Relaxed point defects in Y3Ga5O12 (Ia-3d)

Each is one defect in a periodic cell, named by the atoms that it adds and removes. Nearby atoms may have rearranged, and its site needn't be the most stable one. Unless it was free, the lattice is the bulk crystal's, which may come from another functional.

One interstitial H atom (Ga20HO48Y12, charge +1), loosely relaxed in r2SCAN:
81
Lattice="6.1412 6.1412 -6.1412 6.1412 6.1412 6.1412 6.1412 -6.1412 -6.1412" pbc="T T T"
O 11.93 0.677 -10.448
Ga 10.723 -0.025 -9.246
Ga 9.229 3.045 -9.213
O 13.518 2.383 -8.874
O 9.551 1.209 -8.527
Ga 12.3 3.065 -7.669
O 8.521 3.41 -7.379
O 8.002 -0.334 -6.812
O 6.815 -4.315 -6.487
O 12.971 4.327 -6.484
O 11.628 1.857 -6.427
Ga 9.197 4.619 -6.159
Ga 9.238 -1.522 -6.124
Ga 6.15 -0.018 -6.139
Y 9.201 1.543 -6.139
Y 15.339 4.605 -6.138
Ga 18.4 6.138 -6.129
O 6.82 1.832 -5.8
O 7.968 5.81 -5.477
O 14.114 6.481 -5.454
O 10.494 -0.319 -5.43
O 8.536 -2.722 -4.911
O 14.559 2.571 -4.897
O 9.859 3.429 -4.911
Y 6.139 -3.074 -4.609
H 13.62 1.418 -4.577
Ga 6.125 3.062 -4.608
Y 12.139 3.264 -4.609
O 6.477 -0.695 -4.3
O 12.866 0.737 -4.319
O 11.923 5.507 -4.308
O 8.871 1.225 -3.766
O 15.66 4.876 -3.787
O 9.541 7.372 -3.75
O 4.877 2.385 -3.421
O 7.353 3.746 -3.41
O 13.511 8.529 -3.408
Ga 9.207 -3.071 -3.08
Y 4.623 -0.003 -3.076
Ga 7.672 0.001 -3.079
Y 10.716 -0.012 -3.058
Ga 9.182 3.06 -3.064
Ga 15.325 3.059 -3.059
Y 7.671 6.129 -3.096
Y 13.81 6.155 -3.066
Ga 10.732 6.156 -3.05
O 11.046 2.357 -2.76
O 13.479 3.755 -2.763
O 4.921 -2.408 -2.722
O 8.882 -1.219 -2.392
O 9.552 4.898 -2.394
O 2.738 1.216 -2.349
O 6.479 0.7 -1.855
O 5.783 5.451 -1.87
O 11.944 6.823 -1.832
Ga 12.274 3.047 -1.546
Y 6.124 3.075 -1.544
Y 12.277 9.192 -1.531
O 8.519 2.728 -1.23
O 3.741 3.422 -1.234
O 9.89 8.891 -1.225
O 4.304 -0.338 -0.686
O 10.42 0.321 -0.686
O 7.983 6.465 -0.722
O 11.604 4.287 -0.35
Ga 6.137 6.135 -0.077
Ga 9.243 7.644 -0.058
Ga 6.142 0.038 -0.02
Y 3.074 1.544 0.011
Ga 9.202 1.533 0.001
Y 9.215 4.59 -0.007
O 5.454 1.861 0.329
O 6.817 4.323 0.339
O 11.585 10.435 0.337
O 10.445 6.46 0.671
O 9.9 2.725 1.225
Ga 6.144 3.079 1.534
O 8.899 4.883 2.404
O 4.909 3.757 2.734
Ga 7.743 6.041 3.208
O 6.432 5.445 4.294

One interstitial H atom (Ga20HO48Y12, charge -1), loosely relaxed in r2SCAN:
81
Lattice="6.1412 6.1412 -6.1412 6.1412 6.1412 6.1412 6.1412 -6.1412 -6.1412" pbc="T T T"
O 11.933 0.692 -10.45
Ga 10.758 -0.004 -9.209
O 13.497 2.391 -8.883
O 9.56 1.215 -8.538
Ga 12.28 3.072 -7.668
O 8.467 3.246 -7.378
O 7.98 -0.341 -6.804
O 6.814 -4.32 -6.509
O 11.625 1.836 -6.452
O 12.994 4.3 -6.489
Ga 9.141 4.657 -6.31
Y 15.355 4.612 -6.17
Ga 9.222 -1.538 -6.134
Ga 6.129 -0.008 -6.124
Y 9.214 1.54 -6.128
Ga 12.323 6.159 -6.121
O 6.803 1.818 -5.785
O 10.458 -0.342 -5.45
O 14.136 6.485 -5.455
O 7.945 5.795 -5.391
O 9.854 3.464 -4.986
O 8.514 -2.753 -4.934
O 14.668 2.771 -4.941
Y 6.124 -3.085 -4.611
Ga 6.147 3.063 -4.603
Y 12.295 3.084 -4.61
O 6.452 -0.702 -4.282
O 11.986 5.458 -4.278
O 12.678 0.642 -4.239
O 8.869 1.242 -3.772
O 15.697 4.921 -3.766
O 9.553 7.37 -3.769
O 4.927 2.394 -3.404
O 7.366 3.76 -3.405
O 13.493 8.507 -3.433
Ga 7.67 0.009 -3.085
Y 10.755 0.003 -3.093
Ga 9.21 3.101 -3.123
Ga 15.365 3.108 -3.096
Y 7.68 6.138 -3.086
Ga 10.752 6.141 -3.091
Y 4.56 -0.013 -3.015
Y 13.824 6.142 -3.048
O 11.048 2.412 -2.77
O 4.885 -2.395 -2.706
O 13.51 3.783 -2.73
O 2.75 1.346 -2.472
O 8.871 -1.23 -2.415
O 9.553 4.919 -2.403
O 6.496 0.7 -1.849
O 5.817 5.474 -1.836
O 11.937 6.812 -1.834
H 2.493 -0.638 -1.573
Ga 12.282 3.069 -1.552
Y 6.142 3.073 -1.54
Y 12.262 9.187 -1.539
O 8.543 2.744 -1.248
O 3.771 3.43 -1.229
O 9.883 8.868 -1.245
O 10.428 0.345 -0.689
O 7.992 6.484 -0.686
O 4.418 -0.306 -0.592
O 11.599 4.288 -0.339
Y 3.064 1.501 -0.051
Ga 9.211 1.544 -0.016
Y 9.211 4.609 -0.003
Ga 6.175 6.143 0.039
Ga 9.212 7.682 0.01
Ga 12.271 12.26 -0.001
O 5.469 1.864 0.327
O 6.829 4.299 0.319
O 11.578 10.422 0.35
O 10.439 6.484 0.691
O 9.91 2.715 1.224
Ga 6.137 3.085 1.524
O 8.86 4.866 2.278
O 4.891 3.736 2.71
Ga 3.062 3.062 3.048
Ga 9.186 3.059 3.055
Ga 7.734 6.061 3.216
O 6.333 5.401 4.298

One interstitial H atom (Ga40HO96Y24, atomic moments summing to 0.7 μB), loosely relaxed in r2SCAN:
161
Lattice="0 0 -12.2825 0 12.2825 0 12.2825 0 0" pbc="T T T"
Ga 6.157 0.003 -12.271
Ga 9.216 1.538 -12.281
Y 3.07 7.666 -12.275
Ga 9.213 7.676 -12.281
Ga 3.068 10.74 -12.266
Ga 12.279 12.277 -12.28
O 5.467 1.847 -11.944
O 6.829 4.305 -11.948
O 0.678 7.975 -11.94
O 11.601 10.437 -11.943
O 7.988 0.34 -11.594
O 4.303 5.798 -11.599
O 10.443 6.476 -11.601
O 1.833 11.938 -11.565
O 9.897 2.737 -11.053
O 2.39 3.401 -11.056
O 8.532 8.874 -11.051
O 3.757 9.543 -11.047
Y 0 3.068 -10.745
Ga 6.147 3.078 -10.747
Ga 0.002 9.208 -10.743
Y 6.146 9.214 -10.745
O 11.94 0.687 -10.443
O 0.339 5.453 -10.442
O 6.479 6.826 -10.442
O 5.815 11.598 -10.432
O 3.412 1.23 -9.897
O 8.875 4.912 -9.896
O 2.736 7.367 -9.893
O 9.549 11.052 -9.893
O 7.373 2.389 -9.549
O 4.914 3.756 -9.55
O 11.052 8.526 -9.547
O 1.231 9.891 -9.544
Y 1.534 0.003 -9.21
Ga 4.61 0.001 -9.212
Y 7.677 -0.001 -9.205
Ga 10.746 0.001 -9.212
Ga 3.074 3.069 -9.213
Ga 9.213 3.072 -9.212
Ga 1.536 6.138 -9.212
Y 4.61 6.14 -9.209
Ga 7.678 6.142 -9.213
Y 10.748 6.14 -9.213
Ga 3.072 9.21 -9.21
Ga 9.213 9.211 -9.21
O 1.232 2.388 -8.875
O 11.053 3.754 -8.876
O 4.914 8.528 -8.872
O 7.374 9.894 -8.871
O 9.548 1.231 -8.528
O 2.736 4.91 -8.532
O 8.876 7.37 -8.528
O 3.409 11.053 -8.53
O 5.804 0.686 -7.98
O 6.481 5.459 -7.982
O 0.338 6.823 -7.984
O 11.944 11.6 -7.983
Ga 0.001 3.072 -7.679
Y 6.142 3.071 -7.677
Y -0.001 9.211 -7.677
Ga 6.143 9.212 -7.675
O 3.756 2.733 -7.373
O 8.529 3.41 -7.371
O 2.389 8.872 -7.371
O 9.894 9.549 -7.369
O 1.842 0.339 -6.825
O 10.441 5.805 -6.825
O 4.302 6.477 -6.825
O 7.981 11.947 -6.822
O 11.599 1.842 -6.481
O 0.682 4.303 -6.482
O 6.825 7.982 -6.478
O 5.459 10.444 -6.479
Ga -0.001 0 -6.144
Ga 6.14 0.003 -6.14
Ga 3.071 1.538 -6.141
Y 9.212 1.539 -6.144
Y 3.07 4.605 -6.148
Ga 9.213 4.607 -6.141
Ga 0 6.142 -6.143
Ga 6.143 6.142 -6.142
Ga 3.072 7.674 -6.142
Y 9.211 7.677 -6.141
Y 3.073 10.746 -6.145
Ga 9.21 10.747 -6.141
O 6.827 1.843 -5.804
O 5.46 4.302 -5.805
O 11.597 7.981 -5.806
O 0.678 10.441 -5.811
O 4.301 0.342 -5.458
O 7.983 5.804 -5.458
O 1.84 6.478 -5.46
O 10.439 11.948 -5.461
O 2.387 2.744 -4.92
O 9.896 3.408 -4.911
O 3.759 8.868 -4.912
O 8.524 9.551 -4.911
Y 0.003 3.074 -4.608
Ga 6.148 3.075 -4.606
Y 6.138 9.212 -4.61
Ga 12.28 9.214 -4.611
O 0.332 0.686 -4.306
O 11.945 5.461 -4.303
O 5.807 6.826 -4.301
O 6.47 11.601 -4.298
O 8.869 1.232 -3.754
O 3.41 4.917 -3.76
O 9.547 7.372 -3.752
O 2.724 11.044 -3.799
O 4.917 2.396 -3.41
O 7.376 3.758 -3.406
O 1.225 8.53 -3.409
O 11.046 9.889 -3.414
Y 4.597 0.006 -3.072
Ga 7.669 0.003 -3.07
Ga 3.074 3.086 -3.08
Ga 9.214 3.073 -3.07
Y 1.536 6.144 -3.072
Ga 4.608 6.144 -3.073
Y 7.677 6.143 -3.07
Ga 10.747 6.142 -3.073
Ga 3.066 9.208 -3.076
Ga 9.207 9.213 -3.071
Ga 1.53 12.28 -3.084
Y 10.739 12.281 -3.077
O 11.054 2.387 -2.734
O 1.23 3.763 -2.737
O 7.363 8.535 -2.732
O 4.9 9.904 -2.729
O 2.732 1.263 -2.429
O 9.55 4.913 -2.387
O 3.409 7.369 -2.391
O 8.869 11.055 -2.389
O 0.294 11.597 -1.857
O 6.473 0.685 -1.84
O 5.804 5.46 -1.842
O 11.945 6.822 -1.84
H 2.464 11.594 -1.573
Ga 0.008 3.066 -1.54
Y 6.142 3.073 -1.536
Ga 6.135 9.22 -1.532
Y 12.273 9.204 -1.535
O 8.53 2.733 -1.23
O 3.757 3.404 -1.231
O 9.892 8.874 -1.231
O 2.384 9.502 -1.213
O 10.44 0.339 -0.681
O 1.843 5.798 -0.682
O 7.984 6.481 -0.684
O 4.334 11.946 -0.635
O 0.691 1.832 -0.342
O 11.605 4.293 -0.339
O 5.458 7.984 -0.336
O 6.834 10.441 -0.334
Y 3.074 1.529 0
Ga 3.074 4.599 -0.002
Y 9.214 4.607 -0.002
Ga 0.002 6.136 0
Ga 6.143 6.144 -0.001
Y 9.216 10.748 0.001

One interstitial B atom (BGa20O48Y12, charge +3), loosely relaxed in r2SCAN:
81
Lattice="6.1412 6.1412 -6.1412 6.1412 6.1412 6.1412 6.1412 -6.1412 -6.1412" pbc="T T T"
O 11.646 0.958 -10.235
B 10.585 1.886 -9.794
Ga 10.762 -0.36 -9.116
O 11.035 3.165 -9.071
O 9.683 1.217 -8.861
O 13.605 2.38 -8.896
Ga 12.341 2.933 -7.683
O 8.535 3.391 -7.292
O 8.05 -0.274 -6.863
O 12.91 4.266 -6.559
O 11.577 1.79 -6.477
O 6.83 -4.287 -6.448
Ga 9.275 -1.495 -6.185
Y 15.34 4.581 -6.158
Ga 12.259 6.102 -6.166
Ga 9.187 4.648 -6.073
Y 9.211 1.551 -5.994
O 6.828 1.849 -5.769
O 14.101 6.438 -5.488
O 10.472 -0.329 -5.429
O 7.929 5.86 -5.397
O 8.647 -2.7 -4.928
O 14.638 2.724 -4.915
O 9.893 3.449 -4.872
Y 6.472 -2.891 -4.69
Ga 6.183 3.099 -4.577
Y 12.274 3.08 -4.607
O 6.494 -0.67 -4.269
O 12.633 0.706 -4.282
O 11.948 5.449 -4.318
O 15.632 4.844 -3.78
O 9.59 7.374 -3.763
O 8.886 1.241 -3.722
O 4.919 2.434 -3.399
O 7.407 3.769 -3.375
O 13.473 8.548 -3.368
Y 10.764 -0.009 -3.064
Y 4.639 0.201 -3.122
Ga 15.303 3.057 -3.066
Ga 10.771 6.141 -3.071
Y 13.786 6.135 -3.117
Ga 7.705 0.003 -3.031
Ga 9.237 3.089 -3.037
Y 7.746 6.156 -3.026
Ga 9.286 9.21 -3.047
O 11.049 2.38 -2.723
O 13.49 3.767 -2.716
O 8.891 -1.234 -2.369
O 2.737 1.269 -2.358
O 9.567 4.937 -2.349
O 6.485 0.705 -1.838
O 5.894 5.4 -1.802
O 11.966 6.827 -1.844
Y 6.202 3.051 -1.497
Ga 12.259 3.072 -1.535
Y 12.225 9.197 -1.478
O 3.799 3.451 -1.264
O 8.581 2.76 -1.175
O 9.928 8.871 -1.199
O 4.279 -0.375 -0.742
O 10.476 0.329 -0.678
O 8.002 6.468 -0.661
O 11.616 4.314 -0.311
Ga 9.184 1.47 -0.044
Y 3.133 1.554 -0.004
Y 9.245 4.634 0.002
Ga 12.297 6.177 -0.021
Ga 9.22 7.679 0.019
Ga 6.175 6.128 0.062
O 5.46 1.825 0.339
O 6.871 4.295 0.396
O 11.624 10.514 0.413
O 10.47 6.5 0.692
O 9.877 2.539 1.356
Ga 6.1 3.07 1.541
O 8.952 4.988 2.413
O 4.929 3.766 2.767
Ga 7.687 6.208 3.08
Ga 8.927 3.304 3.175
O 6.539 5.43 4.29
Ga 6.171 6.152 6.053

One interstitial B atom (BGa20O48Y12, charge +1), loosely relaxed in r2SCAN:
81
Lattice="6.1412 6.1412 -6.1412 6.1412 6.1412 6.1412 6.1412 -6.1412 -6.1412" pbc="T T T"
O 11.961 0.671 -10.482
Ga 9.226 -3.054 -9.195
Ga 10.849 -0.058 -9.214
O 13.763 2.383 -9.062
O 9.904 1.481 -8.523
B 10.991 2.4 -8.446
Ga 12.741 2.461 -7.498
O 8.459 3.385 -7.395
O 8.036 -0.271 -6.905
O 6.825 -4.304 -6.49
O 13.046 4.098 -6.531
Ga 9.209 -1.53 -6.22
Ga 9.189 4.598 -6.19
Y 15.362 4.599 -6.183
Ga 12.298 6.034 -6.211
O 11.45 1.768 -6.133
Ga 12.209 -0.04 -6.033
Y 9.188 1.546 -5.996
O 6.79 1.808 -5.787
O 7.992 5.823 -5.498
O 14.105 6.427 -5.505
O 10.394 -0.412 -5.383
O 8.558 -2.732 -5.004
O 14.737 2.77 -4.862
O 9.828 3.482 -4.873
Y 6.245 -3.087 -4.62
Ga 6.139 3.065 -4.609
Y 12.262 3.087 -4.578
O 6.462 -0.731 -4.307
O 11.976 5.418 -4.324
O 12.621 0.684 -4.224
O 9.667 7.338 -3.86
O 8.847 1.233 -3.735
O 15.686 4.989 -3.695
O 4.922 2.363 -3.412
O 7.359 3.78 -3.429
O 13.465 8.448 -3.443
Y 7.725 6.163 -3.165
Ga 7.687 -0.064 -3.084
Y 4.608 0.04 -3.085
Ga 9.183 3.091 -3.061
Ga 10.766 6.105 -3.088
Y 13.787 6.105 -3.122
Y 10.751 0.029 -3.047
O 4.636 -2.494 -2.759
O 11.017 2.422 -2.715
O 13.525 3.766 -2.7
O 8.931 -1.24 -2.414
O 2.761 1.246 -2.354
O 9.512 4.963 -2.332
O 6.488 0.624 -1.867
O 11.956 6.786 -1.858
O 5.852 5.449 -1.8
Y 6.163 3.068 -1.558
Ga 12.275 3.067 -1.531
Y 12.255 9.187 -1.513
O 8.495 2.738 -1.254
O 3.81 3.424 -1.269
O 9.942 8.868 -1.24
O 4.324 -0.393 -0.734
O 10.436 0.35 -0.687
O 7.779 6.872 -0.726
O 11.609 4.295 -0.328
Y 3.119 1.531 -0.026
Ga 9.173 1.523 -0.038
Y 9.209 4.608 -0.025
Ga 12.287 6.121 -0.027
Ga 9.261 7.724 0.038
O 5.498 1.808 0.271
O 6.86 4.316 0.346
O 11.584 10.434 0.35
O 10.417 6.451 0.649
O 9.778 2.771 1.181
Ga 6.115 3.037 1.48
O 8.81 5.019 2.319
O 4.969 3.751 2.718
Ga 8.928 3.239 2.926
Ga 3.191 3.08 2.985
Ga 7.66 6.203 3.143
O 6.479 5.433 4.325
Ga 6.138 6.131 6.126

One interstitial B atom (BGa20O48Y12, charge +2, atomic moments summing to 0.8 μB), loosely relaxed in r2SCAN:
81
Lattice="6.1412 6.1412 -6.1412 6.1412 6.1412 6.1412 6.1412 -6.1412 -6.1412" pbc="T T T"
O 11.943 0.644 -10.469
Ga 10.83 -0.155 -9.265
Ga 9.192 -3.04 -9.177
O 13.578 2.341 -9.051
O 10.974 3.317 -8.716
O 9.832 1.26 -8.405
B 10.808 2.2 -7.997
O 8.536 3.337 -7.392
Ga 13.235 2.766 -7.33
O 11.521 1.893 -6.85
O 7.952 -0.322 -6.844
O 6.815 -4.289 -6.466
O 12.992 4.371 -6.438
Ga 9.218 -1.512 -6.188
Ga 9.246 4.589 -6.198
Y 15.376 4.643 -6.131
Y 8.989 1.508 -5.947
O 6.76 1.814 -5.779
O 10.437 -0.272 -5.513
O 7.998 5.779 -5.516
O 14.129 6.522 -5.448
O 8.553 -2.7 -4.958
O 9.92 3.379 -4.944
O 14.729 2.77 -4.847
Y 6.133 -3.095 -4.602
Ga 6.125 3.091 -4.609
Y 12.282 3.144 -4.588
O 12.594 0.738 -4.402
O 6.392 -0.747 -4.252
O 11.957 5.472 -4.305
O 9.595 7.358 -3.822
O 8.827 1.196 -3.721
O 15.636 4.955 -3.732
O 7.4 3.742 -3.452
O 4.911 2.426 -3.395
O 13.504 8.49 -3.406
Y 7.728 6.097 -3.166
Y 10.731 0.006 -3.078
Y 4.597 0.168 -3.09
Ga 9.227 3.063 -3.073
Ga 10.756 6.149 -3.076
Y 13.772 6.137 -3.097
Ga 7.643 -0.079 -3.048
O 11.054 2.372 -2.751
O 13.472 3.784 -2.733
O 8.883 -1.269 -2.399
O 2.689 1.281 -2.381
O 9.569 4.908 -2.411
O 6.482 0.708 -1.857
O 5.862 5.398 -1.856
O 11.941 6.83 -1.844
Y 6.196 3.048 -1.545
Ga 12.262 3.064 -1.532
Y 12.238 9.205 -1.532
O 3.779 3.438 -1.252
O 9.933 8.874 -1.269
O 8.549 2.751 -1.249
O 4.305 -0.344 -0.76
O 10.445 0.357 -0.702
O 7.951 6.478 -0.726
O 11.573 4.292 -0.339
Y 9.232 4.634 -0.057
Ga 6.136 0.016 -0.029
Y 3.065 1.541 -0.022
Ga 9.217 1.555 -0.014
Ga 6.146 6.027 -0.007
Ga 12.228 6.112 -0.01
Ga 9.188 7.719 0
O 5.448 1.833 0.304
O 11.598 10.456 0.327
O 6.865 4.266 0.363
O 10.414 6.509 0.665
O 9.852 2.775 1.241
Ga 6.129 3.027 1.512
O 8.903 5.009 2.39
O 4.943 3.768 2.698
Ga 3.142 3.063 2.974
Ga 9.031 3.22 2.952
Ga 7.641 6.227 3.024
O 6.478 5.474 4.246
Ga 6.158 6.147 6.095

One interstitial Li atom (Ga20LiO48Y12, charge +1), relaxed in r2SCAN:
81
Lattice="6.1412 6.1412 -6.1412 6.1412 6.1412 6.1412 6.1412 -6.1412 -6.1412" pbc="T T T"
O 11.921 0.685 -10.411
Ga 10.712 -0.237 -9.354
O 13.518 2.414 -8.874
O 9.593 1.138 -8.604
Li 11.295 1.673 -8.392
Ga 12.49 3.306 -7.638
O 8.561 3.382 -7.392
O 7.973 -0.33 -6.83
O 11.682 1.92 -6.58
O 6.824 -4.3 -6.47
O 13.048 4.414 -6.377
Ga 9.228 -1.521 -6.174
Ga 9.234 4.601 -6.161
Y 9.173 1.539 -6.117
Y 15.369 4.613 -6.146
O 6.829 1.844 -5.809
O 10.454 -0.296 -5.506
O 7.991 5.796 -5.477
O 14.142 6.538 -5.421
O 8.549 -2.714 -4.931
O 14.634 2.683 -4.935
O 9.898 3.4 -4.92
Y 6.171 -3.024 -4.645
Ga 6.144 3.054 -4.604
Y 12.27 3.072 -4.598
O 6.465 -0.679 -4.295
O 12.609 0.685 -4.312
O 11.934 5.482 -4.293
O 8.87 1.235 -3.768
O 15.598 4.808 -3.827
O 9.541 7.381 -3.764
O 4.904 2.376 -3.414
O 7.368 3.754 -3.408
O 13.504 8.54 -3.404
Y 4.603 0.012 -3.072
Ga 7.672 0.023 -3.076
Y 10.741 0.004 -3.076
Ga 9.216 3.073 -3.072
Y 7.701 6.115 -3.093
Y 13.79 6.136 -3.068
Ga 10.74 6.16 -3.067
O 4.963 -2.498 -2.702
O 11.045 2.372 -2.736
O 13.493 3.732 -2.738
O 8.846 -1.229 -2.388
O 2.72 1.206 -2.379
O 9.558 4.91 -2.4
O 5.784 5.495 -1.881
O 6.48 0.692 -1.834
O 11.936 6.847 -1.841
Y 6.146 3.071 -1.539
Ga 12.269 3.058 -1.538
Y 12.276 9.221 -1.534
O 3.753 3.418 -1.267
O 8.537 2.734 -1.236
O 9.898 8.889 -1.238
O 4.329 -0.343 -0.69
O 10.45 0.337 -0.681
O 7.985 6.467 -0.72
O 11.602 4.309 -0.355
Ga 0.014 0.004 -0.013
Ga 6.155 0.075 0.04
Y 3.073 1.539 -0.006
Ga 9.234 1.554 0.004
Y 9.22 4.611 -0.023
Ga 12.272 6.148 -0.012
Ga 6.162 6.162 -0.009
Ga 9.211 7.669 -0.028
O 5.445 1.874 0.341
O 6.826 4.316 0.321
O 11.603 10.456 0.367
O 10.441 6.481 0.673
O 9.917 2.762 1.23
Ga 6.146 3.101 1.533
O 8.891 4.91 2.39
O 4.911 3.779 2.726
Ga 3.089 3.078 3.049
Ga 9.18 3.073 3.037
Ga 7.667 6.127 3.054
Ga 9.169 9.144 3.051
O 6.477 5.45 4.293

One interstitial Be atom (BeGa20O48Y12, charge +2), loosely relaxed in r2SCAN:
81
Lattice="6.1412 6.1412 -6.1412 6.1412 6.1412 6.1412 6.1412 -6.1412 -6.1412" pbc="T T T"
O 11.755 0.817 -10.332
Be 10.618 1.874 -9.832
Ga 10.756 -0.316 -9.127
O 13.594 2.393 -8.898
O 9.645 1.185 -8.745
Ga 12.321 2.988 -7.699
O 8.533 3.409 -7.334
O 8.027 -0.296 -6.852
O 11.602 1.807 -6.488
O 12.929 4.281 -6.542
O 6.832 -4.265 -6.45
Ga 9.274 -1.498 -6.188
Y 15.34 4.592 -6.161
Ga 12.263 6.112 -6.164
Y 9.232 1.548 -6.083
Ga 9.187 4.643 -6.103
O 6.831 1.859 -5.802
O 10.476 -0.324 -5.452
O 14.098 6.452 -5.482
O 7.95 5.855 -5.42
O 8.642 -2.696 -4.93
O 14.642 2.72 -4.923
O 9.892 3.436 -4.907
Y 6.451 -2.867 -4.689
Ga 6.162 3.088 -4.601
Y 12.277 3.081 -4.618
O 6.503 -0.643 -4.294
O 12.631 0.702 -4.284
O 11.941 5.45 -4.322
O 8.887 1.246 -3.762
O 15.641 4.838 -3.786
O 9.583 7.381 -3.769
O 4.918 2.404 -3.413
O 7.387 3.773 -3.41
O 13.477 8.548 -3.379
Ga 7.708 0.024 -3.05
Y 10.76 0.01 -3.066
Y 4.63 0.139 -3.12
Ga 15.312 3.05 -3.077
Ga 9.222 3.092 -3.074
Ga 10.762 6.142 -3.079
Y 13.797 6.141 -3.105
Y 7.715 6.166 -3.053
Ga 9.278 9.213 -3.053
O 4.919 -2.811 -2.915
O 11.044 2.392 -2.735
O 13.494 3.76 -2.729
O 8.888 -1.223 -2.384
O 2.74 1.261 -2.364
O 9.555 4.933 -2.378
O 11.958 6.834 -1.855
O 6.484 0.696 -1.847
O 5.881 5.395 -1.803
Y 6.192 3.055 -1.52
Ga 12.26 3.077 -1.544
Y 12.242 9.227 -1.499
O 3.791 3.443 -1.269
O 8.545 2.752 -1.231
O 9.926 8.877 -1.211
O 4.286 -0.367 -0.744
O 10.448 0.346 -0.683
O 7.999 6.471 -0.676
O 11.614 4.327 -0.334
Ga 9.163 1.502 -0.052
Ga 12.272 0.042 -0.006
Y 3.118 1.551 -0.011
Y 9.238 4.615 -0.014
Ga 6.179 6.132 0.047
Ga 12.293 6.185 -0.032
Ga 9.218 7.678 0.004
O 5.456 1.831 0.33
O 6.866 4.291 0.377
O 11.606 10.498 0.387
O 10.463 6.494 0.68
O 9.832 2.635 1.276
Ga 6.11 3.071 1.533
O 8.918 4.987 2.405
O 4.928 3.776 2.751
Ga 8.989 3.262 3.126
Ga 7.674 6.198 3.097
O 6.507 5.468 4.318

One interstitial Ag atom (AgGa20O48Y12, charge +1), loosely relaxed in r2SCAN:
81
Lattice="6.1412 6.1412 -6.1412 6.1412 6.1412 6.1412 6.1412 -6.1412 -6.1412" pbc="T T T"
O 11.911 0.156 -10.354
Ag 10.832 1.77 -9.399
Ga 10.745 -0.665 -9.026
O 13.509 2.426 -8.951
O 9.571 0.572 -8.173
Ga 12.36 3.142 -7.678
O 8.618 3.407 -7.425
O 7.873 -0.41 -6.722
O 11.642 1.868 -6.529
O 13.009 4.338 -6.462
O 6.755 -4.264 -6.346
Ga 9.259 -1.486 -6.189
Ga 9.261 4.62 -6.157
Y 15.35 4.609 -6.156
Y 9.209 1.508 -6.119
Ga 6.134 6.105 -6.114
Ga 12.298 6.156 -6.112
O 6.865 1.879 -5.84
O 8.016 5.817 -5.507
O 10.481 -0.327 -5.443
O 14.13 6.517 -5.423
O 8.627 -2.688 -4.928
O 14.601 2.661 -4.923
O 9.914 3.405 -4.937
Y 6.38 -2.693 -4.679
Ga 6.163 3.076 -4.624
Y 12.264 3.079 -4.61
O 6.493 -0.518 -4.297
O 12.589 0.726 -4.296
O 11.943 5.446 -4.304
O 15.582 4.749 -3.873
O 8.906 1.239 -3.763
O 9.552 7.383 -3.772
O 4.929 2.425 -3.401
O 7.404 3.728 -3.437
O 13.568 8.54 -3.386
Y 10.747 0.003 -3.066
Y 4.634 0.121 -3.065
Ga 9.233 3.075 -3.096
Y 7.693 6.12 -3.089
Ga 10.751 6.155 -3.095
Ga 7.71 0.059 -3.038
Y 13.813 6.075 -3.02
O 5.003 -2.194 -2.765
O 11.045 2.374 -2.723
O 13.476 3.715 -2.7
O 8.871 -1.225 -2.404
O 9.562 4.916 -2.418
O 2.715 1.273 -2.309
O 11.939 6.871 -1.877
O 6.512 0.706 -1.806
O 5.971 5.297 -1.735
Y 6.243 3.024 -1.496
Ga 12.236 3.053 -1.503
Y 12.263 9.209 -1.531
O 3.802 3.509 -1.312
O 8.556 2.744 -1.249
O 9.876 8.881 -1.247
O 4.33 -0.303 -0.69
O 10.44 0.353 -0.654
O 7.986 6.498 -0.717
O 11.564 4.364 -0.376
Y 9.225 4.666 -0.084
Y 3.085 1.553 0.019
Ga 9.207 1.56 0.006
Ga 6.177 6.148 0.027
Ga 12.251 6.227 -0.031
Ga 9.201 7.687 -0.022
O 11.583 10.38 0.275
O 5.454 1.858 0.358
O 6.904 4.293 0.413
O 10.461 6.535 0.667
O 9.816 2.869 1.199
Ga 6.159 3.069 1.552
O 8.867 5.121 2.339
O 4.941 3.757 2.749
Ga 9.024 3.414 3.001
Ga 9.142 9.143 3.039
Ga 3.114 3.071 3.064
Ga 7.633 6.26 3.097
O 6.492 5.482 4.31
